Relaxed structures from a DFT study of CF4 adsorbed on hydroxylated hexagonal La2O3(0001), with 10.0 OH per nm²

They can include metastable forms and reference structures, such as a clean host or a free molecule. Learned potentials proposed many of the starting structures, and made any amorphous part.

A slab (CF4H12La36O60), relaxed in r2SCAN+rVV10 with the first 45 atoms held:
113
Lattice="11.7859 0 0 -5.893 10.2069 0 0 0 29" pbc="T T F"
O 1.963 1.134 5
O 5.891 1.134 5
O 9.82 1.134 5
O -0.001 4.536 5
O 3.927 4.536 5
O 7.856 4.536 5
O -1.966 7.938 5
O 1.963 7.938 5
O 5.891 7.938 5
La -0.001 2.267 5.603
La 3.928 2.267 5.603
La 7.856 2.267 5.603
La -1.965 5.67 5.603
La 1.963 5.67 5.603
La 5.892 5.67 5.603
La -3.93 9.072 5.603
La -0.001 9.072 5.603
La 3.928 9.072 5.603
O 3.926 0 7.106
O 7.855 0 7.106
O 11.784 0 7.106
O 1.962 3.402 7.106
O 5.891 3.402 7.106
O 9.82 3.402 7.106
O -0.002 6.805 7.106
O 3.926 6.805 7.106
O 7.855 6.805 7.106
La 1.96 1.131 8.585
La 5.888 1.131 8.585
La 9.817 1.131 8.585
La -0.005 4.533 8.585
La 3.924 4.533 8.585
La 7.853 4.533 8.585
La -1.969 7.936 8.585
La 1.96 7.936 8.585
La 5.888 7.936 8.585
O -0.004 2.265 9.241
O 3.924 2.265 9.241
O 7.853 2.265 9.241
O -1.968 5.668 9.241
O 1.96 5.668 9.241
O 5.889 5.668 9.241
O -3.933 9.07 9.241
O -0.004 9.07 9.241
O 3.924 9.07 9.241
O 5.879 1.051 11.011
O 1.89 1.155 11.037
O 9.89 1.184 11.046
O 5.885 7.934 10.963
O 3.97 4.567 11.113
O 7.78 4.573 11.08
O -1.912 7.878 11.123
O 1.943 7.909 11.127
O -0.002 4.558 11.256
La 3.902 2.209 11.679
La 7.85 2.222 11.688
La 2.04 5.649 11.748
La 5.886 5.781 11.734
La -3.961 9.072 11.745
La 0.002 9.076 11.658
La 3.988 9.116 11.745
La 0.004 2.246 11.803
La -2.065 5.63 11.751
O 5.836 2.779 13.214
O 6.035 9.868 13.238
O 2.47 3.156 13.331
O -4.038 7.133 13.306
O 4.044 7.287 13.31
O 3.631 0.129 13.41
O 8.141 0.261 13.394
O 9.17 3.266 13.352
H 5.883 3.653 13.68
O 0.052 8.674 13.991
O 1.742 5.794 14.133
O -1.657 5.854 14.122
O 5.85 5.193 14.237
O -0.105 2.35 14.35
La 1.917 1.265 14.706
La 5.889 7.819 14.735
La 5.893 0.779 14.769
La 8.066 4.739 14.822
La 9.614 1.427 14.865
La 3.684 4.561 14.851
La -1.987 8.017 14.902
La 2.107 7.988 14.897
La 0.005 4.625 15.165
O 4.138 2.235 15.718
O 7.39 2.516 15.732
O 4.311 9.425 15.759
O -4.096 9.371 15.885
O 3.906 6.587 16.226
O -3.847 6.685 16.344
O 0.084 6.884 16.273
O -1.917 3.647 16.393
O 1.859 3.594 16.411
O 1.675 9.918 16.4
H -4.051 8.755 16.625
H 3.826 9.378 16.592
O -1.134 9.655 16.556
H 4.008 2.217 16.671
H 7.498 2.253 16.652
H 0.942 9.766 17.013
H -1.89 10.057 16.993
H -0.033 7.359 17.101
H 3.898 6.702 17.179
H 9.656 3.616 17.329
H 8 6.519 17.288
F 0.03 1.273 17.404
H 1.993 3.556 17.361
F 1.917 0.952 18.417
C 0.603 0.767 18.484
F -5.554 9.683 18.579
F 0.134 1.391 19.556

A slab (CF4H12La36O60), relaxed in r2SCAN+rVV10 with the first 45 atoms held:
113
Lattice="11.7859 0 0 -5.893 10.2069 0 0 0 29" pbc="T T F"
O 1.963 1.134 5
O 5.891 1.134 5
O 9.82 1.134 5
O -0.001 4.536 5
O 3.927 4.536 5
O 7.856 4.536 5
O -1.966 7.938 5
O 1.963 7.938 5
O 5.891 7.938 5
La -0.001 2.267 5.603
La 3.928 2.267 5.603
La 7.856 2.267 5.603
La -1.965 5.67 5.603
La 1.963 5.67 5.603
La 5.892 5.67 5.603
La -3.93 9.072 5.603
La -0.001 9.072 5.603
La 3.928 9.072 5.603
O 3.926 0 7.106
O 7.855 0 7.106
O 11.784 0 7.106
O 1.962 3.402 7.106
O 5.891 3.402 7.106
O 9.82 3.402 7.106
O -0.002 6.805 7.106
O 3.926 6.805 7.106
O 7.855 6.805 7.106
La 1.96 1.131 8.585
La 5.888 1.131 8.585
La 9.817 1.131 8.585
La -0.005 4.533 8.585
La 3.924 4.533 8.585
La 7.853 4.533 8.585
La -1.969 7.936 8.585
La 1.96 7.936 8.585
La 5.888 7.936 8.585
O -0.004 2.265 9.241
O 3.924 2.265 9.241
O 7.853 2.265 9.241
O -1.968 5.668 9.241
O 1.96 5.668 9.241
O 5.889 5.668 9.241
O -3.933 9.07 9.241
O -0.004 9.07 9.241
O 3.924 9.07 9.241
O 5.88 1.049 11.01
O 1.891 1.157 11.038
O 9.891 1.182 11.046
O 5.885 7.937 10.963
O 3.973 4.568 11.109
O 7.78 4.573 11.082
O -1.914 7.878 11.121
O 1.942 7.907 11.132
O -0.003 4.559 11.253
La 3.905 2.211 11.678
La 7.851 2.221 11.686
La 2.041 5.643 11.747
La 5.886 5.785 11.736
La -3.961 9.073 11.746
La -0.001 9.074 11.659
La 3.988 9.115 11.746
La 0.002 2.249 11.8
La -2.065 5.631 11.752
O 5.844 2.773 13.215
O 6.038 9.873 13.247
O 2.476 3.168 13.324
O 9.173 3.261 13.348
O -4.044 7.138 13.307
O 4.047 7.288 13.314
O 3.63 0.132 13.41
O 8.146 0.251 13.397
H 5.878 3.649 13.678
O 0.044 8.672 13.991
O 1.736 5.796 14.131
O -1.666 5.854 14.125
O 5.846 5.189 14.234
O -0.103 2.362 14.344
La 1.919 1.274 14.697
La 5.894 7.823 14.746
La 5.897 0.775 14.769
La 8.062 4.729 14.818
La 9.624 1.426 14.863
La 3.683 4.567 14.855
La -1.996 8.014 14.918
La 2.106 7.987 14.879
La -0.001 4.631 15.169
O 4.143 2.233 15.712
O 7.401 2.505 15.742
O 4.335 9.443 15.788
O -4.079 9.384 15.887
O 3.902 6.6 16.22
O 7.921 6.663 16.328
O 0.075 6.885 16.275
O -1.909 3.64 16.397
O 1.871 3.594 16.403
O 1.687 9.903 16.395
H 3.772 9.385 16.57
O -1.119 9.652 16.563
H 3.998 2.25 16.662
H 7.51 2.225 16.657
H -4.078 8.875 16.704
H 0.956 9.751 17.012
H -1.866 10.08 16.991
H -0.028 7.367 17.101
H 3.888 6.723 17.173
H 9.593 3.615 17.314
H 7.971 6.547 17.28
H 1.912 3.529 17.36
F 0.172 1.354 17.452
F 10.037 0.913 18.345
C -0.435 0.805 18.492
F 5.792 9.739 18.596
F -0.067 1.447 19.594

A slab (CF4H12La36O60), relaxed in r2SCAN+rVV10 with the first 45 atoms held:
113
Lattice="11.7859 0 0 -5.893 10.2069 0 0 0 29" pbc="T T F"
O 1.963 1.134 5
O 5.891 1.134 5
O 9.82 1.134 5
O -0.001 4.536 5
O 3.927 4.536 5
O 7.856 4.536 5
O -1.966 7.938 5
O 1.963 7.938 5
O 5.891 7.938 5
La -0.001 2.267 5.603
La 3.928 2.267 5.603
La 7.856 2.267 5.603
La -1.965 5.67 5.603
La 1.963 5.67 5.603
La 5.892 5.67 5.603
La -3.93 9.072 5.603
La -0.001 9.072 5.603
La 3.928 9.072 5.603
O 3.926 0 7.106
O 7.855 0 7.106
O 11.784 0 7.106
O 1.962 3.402 7.106
O 5.891 3.402 7.106
O 9.82 3.402 7.106
O -0.002 6.805 7.106
O 3.926 6.805 7.106
O 7.855 6.805 7.106
La 1.96 1.131 8.585
La 5.888 1.131 8.585
La 9.817 1.131 8.585
La -0.005 4.533 8.585
La 3.924 4.533 8.585
La 7.853 4.533 8.585
La -1.969 7.936 8.585
La 1.96 7.936 8.585
La 5.888 7.936 8.585
O -0.004 2.265 9.241
O 3.924 2.265 9.241
O 7.853 2.265 9.241
O -1.968 5.668 9.241
O 1.96 5.668 9.241
O 5.889 5.668 9.241
O -3.933 9.07 9.241
O -0.004 9.07 9.241
O 3.924 9.07 9.241
O 5.879 1.047 11.011
O 1.893 1.16 11.04
O 9.89 1.182 11.046
O 5.886 7.935 10.963
O 3.975 4.571 11.106
O 7.78 4.574 11.079
O -1.917 7.877 11.123
O 1.942 7.903 11.13
O -0.004 4.564 11.256
La 3.909 2.214 11.677
La 7.849 2.221 11.682
La 5.888 5.784 11.738
La -3.962 9.074 11.746
La 0 9.07 11.659
La 3.986 9.112 11.745
La 0.002 2.252 11.79
La -2.069 5.63 11.759
La 2.044 5.642 11.754
O 5.851 2.777 13.212
O 6.024 9.873 13.248
O 2.494 3.182 13.327
O 9.166 3.263 13.343
O -4.045 7.147 13.309
O 4.048 7.289 13.319
O 3.631 0.133 13.402
O 8.145 0.236 13.389
H 5.876 3.653 13.676
O 0.039 8.662 13.992
O -1.679 5.84 14.14
O 1.738 5.799 14.143
O 5.847 5.186 14.244
O -0.093 2.373 14.32
La 1.925 1.281 14.689
La 5.896 7.825 14.746
La 5.893 0.771 14.753
La 9.645 1.415 14.834
La 8.058 4.702 14.84
La 3.684 4.571 14.87
La -2.003 8.008 14.919
La 2.106 7.996 14.892
La 0 4.632 15.177
O 4.147 2.231 15.694
O 7.415 2.472 15.752
O 4.343 9.452 15.794
O -4.087 9.397 15.891
O 3.881 6.619 16.223
O 7.928 6.659 16.328
O 0.07 6.884 16.284
O 1.854 3.542 16.408
O -1.89 3.601 16.385
O 1.668 9.917 16.405
H 7.55 2.05 16.609
H 4.01 2.216 16.645
H 3.838 9.393 16.615
O -1.129 9.656 16.557
H -4.087 8.909 16.72
H 0.927 9.753 17.006
H -1.876 10.08 16.987
H -0.037 7.364 17.11
H 3.891 6.717 17.178
H 9.589 3.541 17.293
H -3.78 6.554 17.28
H 1.894 3.478 17.365
F 5.596 4.497 17.476
F 5.771 2.568 18.45
C 6.083 3.851 18.524
F 7.403 3.988 18.55
F 5.57 4.366 19.631

A slab (CF4H12La36O60), relaxed in r2SCAN+rVV10 with the first 45 atoms held:
113
Lattice="11.7859 0 0 -5.893 10.2069 0 0 0 29" pbc="T T F"
O 1.963 1.134 5
O 5.891 1.134 5
O 9.82 1.134 5
O -0.001 4.536 5
O 3.927 4.536 5
O 7.856 4.536 5
O -1.966 7.938 5
O 1.963 7.938 5
O 5.891 7.938 5
La -0.001 2.267 5.603
La 3.928 2.267 5.603
La 7.856 2.267 5.603
La -1.965 5.67 5.603
La 1.963 5.67 5.603
La 5.892 5.67 5.603
La -3.93 9.072 5.603
La -0.001 9.072 5.603
La 3.928 9.072 5.603
O 3.926 0 7.106
O 7.855 0 7.106
O 11.784 0 7.106
O 1.962 3.402 7.106
O 5.891 3.402 7.106
O 9.82 3.402 7.106
O -0.002 6.805 7.106
O 3.926 6.805 7.106
O 7.855 6.805 7.106
La 1.96 1.131 8.585
La 5.888 1.131 8.585
La 9.817 1.131 8.585
La -0.005 4.533 8.585
La 3.924 4.533 8.585
La 7.853 4.533 8.585
La -1.969 7.936 8.585
La 1.96 7.936 8.585
La 5.888 7.936 8.585
O -0.004 2.265 9.241
O 3.924 2.265 9.241
O 7.853 2.265 9.241
O -1.968 5.668 9.241
O 1.96 5.668 9.241
O 5.889 5.668 9.241
O -3.933 9.07 9.241
O -0.004 9.07 9.241
O 3.924 9.07 9.241
O 5.879 1.047 11.012
O 1.892 1.159 11.04
O 9.89 1.182 11.046
O 5.886 7.935 10.963
O 3.975 4.571 11.106
O 7.78 4.574 11.078
O -1.916 7.877 11.124
O 1.942 7.903 11.13
O -0.004 4.564 11.256
La 3.908 2.214 11.677
La 7.849 2.221 11.682
La 5.888 5.784 11.738
La -3.962 9.074 11.746
La 0 9.07 11.659
La 3.986 9.112 11.745
La 0.002 2.252 11.79
La -2.069 5.63 11.76
La 2.043 5.642 11.754
O 5.85 2.778 13.213
O 6.025 9.873 13.248
O 2.493 3.181 13.327
O 9.165 3.263 13.343
O -4.045 7.146 13.309
O 4.048 7.288 13.319
O 3.631 0.133 13.403
O 8.144 0.237 13.389
H 5.877 3.654 13.676
O 0.039 8.662 13.992
O -1.679 5.84 14.14
O 1.739 5.798 14.143
O 5.848 5.186 14.244
O -0.094 2.372 14.32
La 1.924 1.28 14.689
La 5.896 7.825 14.746
La 5.893 0.771 14.753
La 9.644 1.415 14.835
La 8.059 4.703 14.841
La 3.685 4.57 14.87
La -2.003 8.008 14.919
La 2.106 7.995 14.893
La 0.001 4.631 15.177
O 4.147 2.231 15.695
O 7.414 2.473 15.752
O 4.343 9.451 15.793
O -4.087 9.396 15.891
O 3.882 6.618 16.223
O 7.928 6.659 16.328
O 0.072 6.883 16.284
O 1.854 3.541 16.408
O -1.89 3.601 16.386
O 1.669 9.918 16.404
H 7.549 2.053 16.61
H 4.007 2.217 16.645
H 3.837 9.392 16.614
O -1.127 9.655 16.557
H -4.085 8.906 16.718
H 0.928 9.755 17.006
H -1.874 10.079 16.989
H -0.036 7.365 17.109
H 3.891 6.716 17.178
H 9.589 3.542 17.293
H -3.781 6.553 17.28
H 1.892 3.478 17.365
F 5.588 4.496 17.496
F 5.772 2.558 18.451
C 6.084 3.84 18.534
F 7.404 3.978 18.55
F 5.581 4.345 19.65
